Relaxed crystal structures

SnBO2F (C2), relaxed in r2SCAN+rVV10:
{"group": "C2", "cell": {"a": 12.997, "b": 4.366, "c": 6.302, "beta": 125.46}, "sites": [["Sn", "4c", 0.1032, 0.5, 0.3576], ["F", "4c", 0.1782, -0.0034, 0.419], ["O", "4c", 0.1124, 0.5096, 0.039], ["B", "4c", 0.2047, 0.4099, 0.0161], ["O", "4c", 0.2118, 0.0984, -0.0119]]}

BaSn(BO3)F (Pm), relaxed in r2SCAN+rVV10:
{"group": "Pm", "cell": {"a": 5.216, "b": 4.297, "c": 5.726, "beta": 117.54}, "sites": [["Ba", "1b", 0, 0.5, 0], ["Sn", "1a", 0.3146, 0, 0.6064], ["B", "1a", 0.6856, 0, 0.3931], ["O", "1a", 0.3865, 0, 0.2565], ["O", "1a", 0.8662, 0, 0.2769], ["O", "1a", 0.8013, 0, 0.6654], ["F", "1b", 0.3281, 0.5, 0.5165]]}

Sn2(SO4)F2 (P2), relaxed in r2SCAN+rVV10:
{"group": "P2", "cell": {"a": 5.412, "b": 4.421, "c": 7.274, "beta": 128.55}, "sites": [["Sn", "2e", 0.902, 0.955, 0.2128], ["F", "1a", 0, -0.2323, 0], ["F", "1c", 0.5, 0.6393, 0], ["S", "1d", 0.5, 0.428, 0.5], ["O", "2e", 0.3578, 1.2381, 0.2901], ["O", "2e", 0.748, 0.6229, 0.5279]]}

SnSO4 (C2/c), relaxed in r2SCAN+rVV10:
{"group": "I2/a", "cell": {"a": 5.601, "b": 12.582, "c": 4.56, "beta": 99.34}, "sites": [["Sn", "4e", 0.25, 0.6101, 0], ["S", "4e", 0.25, 0.1078, 0], ["O", "8f", 0.0556, 0.1695, 0.0925], ["O", "8f", 0.1331, 0.0356, 0.7502]]}

SnSO4 (C2), relaxed in r2SCAN+rVV10:
{"group": "I2", "cell": {"a": 5.097, "b": 5.124, "c": 6.651, "beta": 84.79}, "sites": [["S", "2a", 0, 0, 0], ["Sn", "2b", 0.5, 0.4759, 0], ["O", "4c", 0.2059, 0.1658, 0.0817], ["O", "4c", 0.8881, 0.8354, 0.1685]]}

BeSn(BO3)F (P3), relaxed in r2SCAN+rVV10:
{"group": "P3", "cell": {"a": 4.611, "c": 4.613}, "sites": [["B", "1a", 0, 0, 0], ["O", "3d", 0.2829, 0.3099, 0.0106], ["Be", "1b", "1/3", "2/3", 0.8885], ["F", "1b", "1/3", "2/3", 0.5573], ["Sn", "1c", "2/3", "1/3", 0.3098]]}

NaSn(SO4)F (P-1), relaxed in r2SCAN+rVV10:
{"group": "P-1", "cell": {"a": 5.495, "b": 6.898, "c": 6.935, "alpha": 109.68, "beta": 98.05, "gamma": 109.16}, "sites": [["Na", "2i", 0.1859, 0.3023, 0.1274], ["Sn", "2i", 0.3839, 0.9478, 0.7079], ["S", "2i", 0.156, 0.3759, 0.6748], ["O", "2i", 0.0805, 0.604, 0.2619], ["O", "2i", 0.0703, 0.2237, 0.4407], ["O", "2i", 0.3608, 0.5971, 0.7086], ["O", "2i", 0.2835, 0.2798, 0.7993], ["F", "2i", 0.2409, 0.9648, 0.9753]]}
